Relaxed structures from a DFT study of Si on Hf's site next to interstitial O in HfO2 (P21/c); at a 3-fold site of O

They can include metastable forms, forms that only their symmetry keeps from distorting, and reference structures, such as a clean host or a free molecule. Many lattices were held, and may come from another functional. Learned potentials proposed many of the starting structures, and made any amorphous part.

A supercell with the defect (31 Hf, 65 O and 1 Si atoms, charge -2), relaxed in r2SCAN:
97
Lattice="1.7293 0 -10.4475 9.3624 0 5.2101 -5.1136 -10.3633 0.0068" pbc="T T T"
O -1.443 -8.455 -9.509
Hf 0.419 -2.343 -9.365
Hf -2.191 -10.313 -8.904
O -0.763 -5.934 -8.707
O 1.099 -3.809 -7.977
O 1.05 -9.026 -7.862
O 3.929 -1.656 -7.822
O 1.489 -6.504 -7.702
O 1.486 -1.297 -7.74
O -1.674 -9.596 -6.979
O 3.377 -4.344 -6.985
Hf 5.116 -5.43 -6.779
Hf -0.072 -5.326 -6.78
Hf 5.172 -0.341 -6.576
Hf 2.441 -2.651 -6.43
Hf -2.897 -8.01 -6.347
Hf 2.183 -8.012 -6.278
Hf 7.304 -2.802 -6.319
O -1.212 -6.886 -6.078
O 3.92 -6.949 -6.068
O 5.885 -4.044 -5.468
O 5.745 -9.161 -5.36
O 0.649 -3.913 -5.393
O 4.163 -1.833 -5.437
O 0.579 -9.107 -5.259
O 6.526 -1.141 -5.191
O 1.077 -6.459 -5.124
O 6.205 -6.478 -5.131
O 1.213 -1.24 -5.144
O -2.153 -8.704 -4.436
O 2.921 -8.629 -4.405
O 8.082 -3.432 -4.443
O 2.808 -3.39 -4.313
Hf -0.419 -2.381 -4.192
Hf -0.462 -7.579 -4.119
Hf 4.68 -7.607 -4.148
Si 4.063 -2.432 -3.88
Hf 6.839 -4.894 -3.79
Hf -3.351 -10.157 -3.678
Hf 1.704 -5.025 -3.732
Hf 1.704 -10.177 -3.642
O 3.493 -6.03 -3.485
O -1.655 -6.071 -3.441
O 8.593 -0.846 -3.428
O 3.469 -1.031 -3.231
O 5.101 -3.421 -2.997
O 0.16 -3.872 -2.763
O 0.128 -8.975 -2.655
O 5.373 -8.992 -2.712
O 0.67 -6.511 -2.509
O 5.775 -6.427 -2.527
O 0.693 -1.365 -2.53
O 5.867 -1.075 -2.261
O 7.492 -4.254 -1.893
O -2.646 -9.52 -1.776
O 2.567 -9.402 -1.818
O 2.423 -4.441 -1.83
Hf 9.359 -0.179 -1.567
Hf -0.927 -5.419 -1.535
Hf 4.169 -5.44 -1.536
Hf 4.119 -0.267 -1.283
Hf 1.298 -8.011 -1.079
Hf 1.3 -2.884 -1.132
Hf 6.399 -2.684 -1.112
O 3.135 -2.04 -0.954
O -2.061 -6.951 -0.805
O 3.043 -6.906 -0.803
O 8.198 -1.693 -0.82
O 4.916 -3.976 -0.229
O 4.892 -9.109 -0.108
O -0.273 -3.973 -0.135
O -0.208 -9.079 -0.039
O 0.231 -6.46 0.125
O 5.369 -6.483 0.091
O 0.323 -1.322 0.11
O 5.379 -1.331 0.212
O 2.037 -3.56 0.747
O 7.221 -3.463 0.75
O 2.088 -8.669 0.811
O 3.019 -0.357 0.756
Hf -1.359 -7.562 1.137
Hf 3.8 -7.576 1.079
Hf 3.622 -2.322 1.117
Hf 0.859 -5.002 1.519
Hf 6.005 -4.931 1.451
Hf 0.871 -10.163 1.562
O 2.603 -6.074 1.784
O 7.74 -0.879 1.778
O 4.451 -3.851 2.416
O 4.452 -9.058 2.472
O 4.935 -6.547 2.703
O 4.863 -1.322 2.719
O 1.645 -9.525 3.434
O 6.757 -4.321 3.364
Hf 8.491 -0.243 3.681
Hf 5.547 -7.995 4.163
O 7.378 -1.772 4.367

A supercell with the defect (31 Hf, 65 O and 1 Si atoms, charge -2), relaxed in HSE06:
97
Lattice="1.7293 0 -10.4475 9.3624 0 5.2101 -5.1136 -10.3633 0.0068" pbc="T T T"
O -1.435 -8.46 -9.524
Hf 0.418 -2.34 -9.363
Hf -2.186 -10.309 -8.9
O -0.772 -5.945 -8.692
O 1.109 -3.809 -7.985
O 1.066 -9.018 -7.868
O 3.925 -1.647 -7.824
O 1.476 -6.496 -7.692
O 1.48 -1.297 -7.729
O -1.664 -9.583 -6.991
O 3.386 -4.333 -6.999
Hf 5.114 -5.435 -6.78
Hf -0.079 -5.325 -6.779
Hf 5.169 -0.339 -6.565
Hf 2.435 -2.659 -6.432
Hf -2.894 -8.011 -6.343
Hf 2.188 -8.012 -6.276
Hf 7.313 -2.8 -6.32
O -1.222 -6.87 -6.063
O 3.91 -6.933 -6.051
O 5.907 -4.052 -5.485
O 5.753 -9.157 -5.371
O 0.657 -3.913 -5.401
O 4.143 -1.819 -5.439
O 0.588 -9.102 -5.264
O 6.511 -1.143 -5.181
O 1.069 -6.46 -5.112
O 6.195 -6.482 -5.123
O 1.205 -1.242 -5.132
O 8.097 -3.447 -4.464
O -2.143 -8.718 -4.448
O 2.933 -8.648 -4.424
O 2.822 -3.408 -4.33
Hf -0.421 -2.379 -4.19
Hf -0.465 -7.576 -4.118
Hf 4.677 -7.608 -4.148
Si 4.06 -2.433 -3.89
Hf 6.846 -4.89 -3.794
Hf -3.345 -10.158 -3.677
Hf 1.707 -5.026 -3.726
Hf 1.707 -10.178 -3.637
O 3.48 -6.053 -3.464
O -1.663 -6.082 -3.429
O 8.583 -0.865 -3.408
O 3.462 -1.049 -3.217
O 5.117 -3.4 -3.025
O 0.172 -3.871 -2.769
O 0.151 -8.963 -2.668
O 5.384 -8.99 -2.715
O 0.659 -6.502 -2.498
O 5.766 -6.422 -2.519
O 0.685 -1.363 -2.521
O 5.863 -1.058 -2.236
O 7.501 -4.233 -1.914
O -2.635 -9.512 -1.785
O 2.579 -9.386 -1.834
O 2.434 -4.429 -1.84
Hf 9.355 -0.178 -1.565
Hf 4.16 -5.454 -1.529
Hf -0.933 -5.417 -1.537
Hf 4.11 -0.278 -1.27
Hf 1.299 -8.016 -1.079
Hf 1.303 -2.887 -1.128
Hf 6.403 -2.678 -1.11
O 3.129 -2.04 -0.932
O -2.069 -6.934 -0.792
O 3.029 -6.899 -0.782
O 8.192 -1.676 -0.8
O 4.943 -3.993 -0.254
O 4.904 -9.111 -0.113
O -0.261 -3.975 -0.144
O -0.202 -9.085 -0.045
O 0.221 -6.464 0.136
O 5.355 -6.493 0.102
O 0.318 -1.324 0.121
O 5.366 -1.342 0.227
O 2.041 -3.569 0.743
O 7.232 -3.474 0.732
O 2.095 -8.69 0.794
O 3.017 -0.354 0.761
Hf -1.361 -7.557 1.138
Hf 3.794 -7.581 1.082
Hf 3.607 -2.313 1.131
Hf 6.011 -4.927 1.444
Hf 0.863 -5.004 1.521
Hf 0.873 -10.163 1.564
O 2.593 -6.091 1.799
O 7.73 -0.894 1.796
O 4.462 -3.85 2.4
O 4.465 -9.063 2.464
O 4.923 -6.55 2.712
O 4.851 -1.314 2.732
O 6.769 -4.302 3.341
O 1.655 -9.51 3.418
Hf 8.489 -0.241 3.68
Hf 5.553 -7.995 4.165
O 7.373 -1.754 4.386

A supercell with the defect (31 Hf, 65 O and 1 Si atoms, charge -2), relaxed in PBEsol:
97
Lattice="1.7293 0 -10.4475 9.3624 0 5.2101 -5.1136 -10.3633 0.0068" pbc="T T T"
O -1.442 -8.455 -9.513
Hf 0.42 -2.34 -9.365
Hf -2.192 -10.31 -8.904
O -0.764 -5.935 -8.702
O 1.098 -3.807 -7.973
O 1.051 -9.025 -7.86
O 3.928 -1.649 -7.826
O 1.489 -6.505 -7.702
O 1.487 -1.298 -7.743
O -1.671 -9.589 -6.982
O 3.378 -4.343 -6.991
Hf 5.117 -5.432 -6.776
Hf -0.069 -5.331 -6.776
Hf 5.177 -0.339 -6.585
Hf 2.438 -2.656 -6.428
Hf -2.898 -8.015 -6.345
Hf 2.184 -8.016 -6.276
Hf 7.299 -2.807 -6.319
O -1.213 -6.885 -6.071
O 3.92 -6.948 -6.064
O 5.877 -4.039 -5.459
O 5.746 -9.163 -5.355
O 0.658 -3.909 -5.393
O 4.164 -1.826 -5.447
O 0.58 -9.105 -5.258
O 6.525 -1.14 -5.194
O 1.076 -6.455 -5.126
O 6.206 -6.474 -5.13
O 1.207 -1.238 -5.147
O -2.153 -8.701 -4.437
O 2.922 -8.628 -4.403
O 8.083 -3.434 -4.443
O 2.82 -3.394 -4.321
Hf -0.418 -2.376 -4.191
Hf -0.461 -7.573 -4.119
Hf 4.684 -7.604 -4.144
Si 4.081 -2.427 -3.876
Hf 6.837 -4.892 -3.785
Hf -3.356 -10.152 -3.68
Hf 1.704 -5.019 -3.731
Hf 1.7 -10.174 -3.644
O 3.491 -6.032 -3.48
O -1.657 -6.07 -3.438
O 8.59 -0.847 -3.427
O 3.462 -1.023 -3.229
O 5.115 -3.439 -2.981
O 0.16 -3.872 -2.762
O 0.128 -8.977 -2.653
O 5.374 -8.997 -2.712
O 0.671 -6.512 -2.51
O 5.775 -6.435 -2.527
O 0.691 -1.365 -2.533
O 5.856 -1.087 -2.275
O 7.495 -4.26 -1.886
O -2.646 -9.519 -1.778
O 2.564 -9.408 -1.817
O 2.428 -4.439 -1.831
Hf 9.36 -0.184 -1.566
Hf -0.925 -5.424 -1.534
Hf 4.173 -5.443 -1.534
Hf 4.12 -0.267 -1.283
Hf 1.297 -8.015 -1.08
Hf 1.296 -2.885 -1.133
Hf 6.396 -2.69 -1.112
O 3.133 -2.039 -0.954
O -2.063 -6.951 -0.802
O 3.04 -6.906 -0.802
O 8.192 -1.694 -0.821
O 4.911 -3.972 -0.219
O 4.892 -9.108 -0.107
O -0.273 -3.973 -0.133
O -0.209 -9.077 -0.037
O 0.229 -6.459 0.123
O 5.367 -6.478 0.09
O 0.32 -1.32 0.106
O 5.381 -1.327 0.208
O 2.036 -3.556 0.747
O 2.088 -8.667 0.81
O 7.221 -3.462 0.751
O 3.022 -0.354 0.753
Hf -1.357 -7.557 1.138
Hf 3.801 -7.569 1.081
Hf 3.623 -2.318 1.115
Hf 0.855 -4.997 1.519
Hf 6.002 -4.926 1.455
Hf 0.87 -10.157 1.56
O 2.601 -6.071 1.786
O 7.739 -0.876 1.778
O 4.451 -3.848 2.426
O 4.45 -9.055 2.474
O 4.934 -6.547 2.703
O 4.866 -1.324 2.713
O 1.647 -9.525 3.434
O 6.759 -4.321 3.365
Hf 8.493 -0.248 3.682
Hf 5.544 -7.999 4.163
O 7.373 -1.773 4.368

A supercell with the defect (31 Hf, 65 O and 1 Si atoms, charge -2), relaxed in RPBE:
97
Lattice="1.7293 0 -10.4475 9.3624 0 5.2101 -5.1136 -10.3633 0.0068" pbc="T T T"
O -1.467 -8.432 -9.473
Hf 0.42 -2.344 -9.369
Hf -2.199 -10.313 -8.905
O -0.742 -5.908 -8.736
O 1.086 -3.805 -7.965
O 1.027 -9.033 -7.852
O 3.936 -1.67 -7.82
O 1.494 -1.301 -7.752
O 1.504 -6.514 -7.711
O -1.692 -9.617 -6.955
O 3.353 -4.368 -6.951
Hf 5.117 -5.421 -6.775
Hf -0.065 -5.325 -6.781
Hf 5.178 -0.341 -6.592
Hf -2.898 -8.009 -6.35
Hf 2.448 -2.646 -6.419
Hf 2.181 -8.012 -6.277
Hf 7.293 -2.805 -6.317
O 3.942 -6.982 -6.1
O -1.192 -6.911 -6.105
O 5.849 -4.026 -5.441
O 0.649 -3.91 -5.387
O 4.19 -1.847 -5.435
O 5.736 -9.172 -5.341
O 0.564 -9.113 -5.251
O 1.22 -1.233 -5.159
O 6.545 -1.136 -5.206
O 1.087 -6.452 -5.138
O 6.217 -6.467 -5.14
O -2.171 -8.679 -4.415
O 2.897 -8.59 -4.369
O 8.056 -3.401 -4.407
O 2.795 -3.361 -4.279
Hf -0.416 -2.382 -4.196
Hf -0.461 -7.58 -4.119
Hf 4.683 -7.607 -4.148
Si 4.083 -2.422 -3.859
Hf 6.832 -4.898 -3.786
Hf -3.361 -10.152 -3.682
Hf 1.708 -5.022 -3.736
Hf 1.698 -10.179 -3.648
O -1.639 -6.049 -3.464
O 3.52 -5.99 -3.522
O 8.613 -0.81 -3.464
O 3.478 -0.994 -3.253
O 5.087 -3.462 -2.959
O 0.143 -3.873 -2.757
O 5.357 -8.998 -2.708
O 0.1 -8.989 -2.639
O 0.686 -6.524 -2.522
O 5.788 -6.44 -2.537
O 0.702 -1.367 -2.543
O 5.857 -1.118 -2.318
O 7.475 -4.292 -1.858
O -2.666 -9.534 -1.761
O 2.539 -9.439 -1.785
O 2.403 -4.472 -1.804
Hf 9.361 -0.181 -1.569
Hf -0.923 -5.422 -1.532
Hf 4.182 -5.423 -1.545
Hf 4.127 -0.255 -1.298
Hf 1.299 -8.006 -1.079
Hf 1.297 -2.881 -1.137
Hf 6.395 -2.694 -1.117
O 3.149 -2.049 -0.989
O 8.208 -1.727 -0.858
O -2.047 -6.983 -0.827
O 3.069 -6.927 -0.839
O 4.888 -3.96 -0.199
O 4.876 -9.108 -0.102
O -0.289 -3.971 -0.125
O -0.215 -9.071 -0.032
O 0.242 -6.452 0.114
O 5.388 -6.467 0.078
O 0.33 -1.318 0.096
O 5.4 -1.313 0.188
O 3.022 -0.352 0.749
O 2.072 -8.631 0.843
O 2.03 -3.544 0.754
O 7.204 -3.441 0.779
Hf -1.362 -7.567 1.138
Hf 3.804 -7.565 1.076
Hf 3.635 -2.326 1.102
Hf 0.853 -4.998 1.519
Hf 5.999 -4.933 1.461
Hf 0.873 -10.158 1.56
O 7.759 -0.847 1.743
O 2.621 -6.039 1.759
O 4.434 -3.85 2.436
O 4.432 -9.049 2.482
O 4.952 -6.547 2.694
O 4.882 -1.332 2.698
O 6.734 -4.356 3.402
O 1.626 -9.554 3.464
Hf 8.492 -0.247 3.681
Hf 5.539 -7.995 4.162
O 7.392 -1.808 4.331
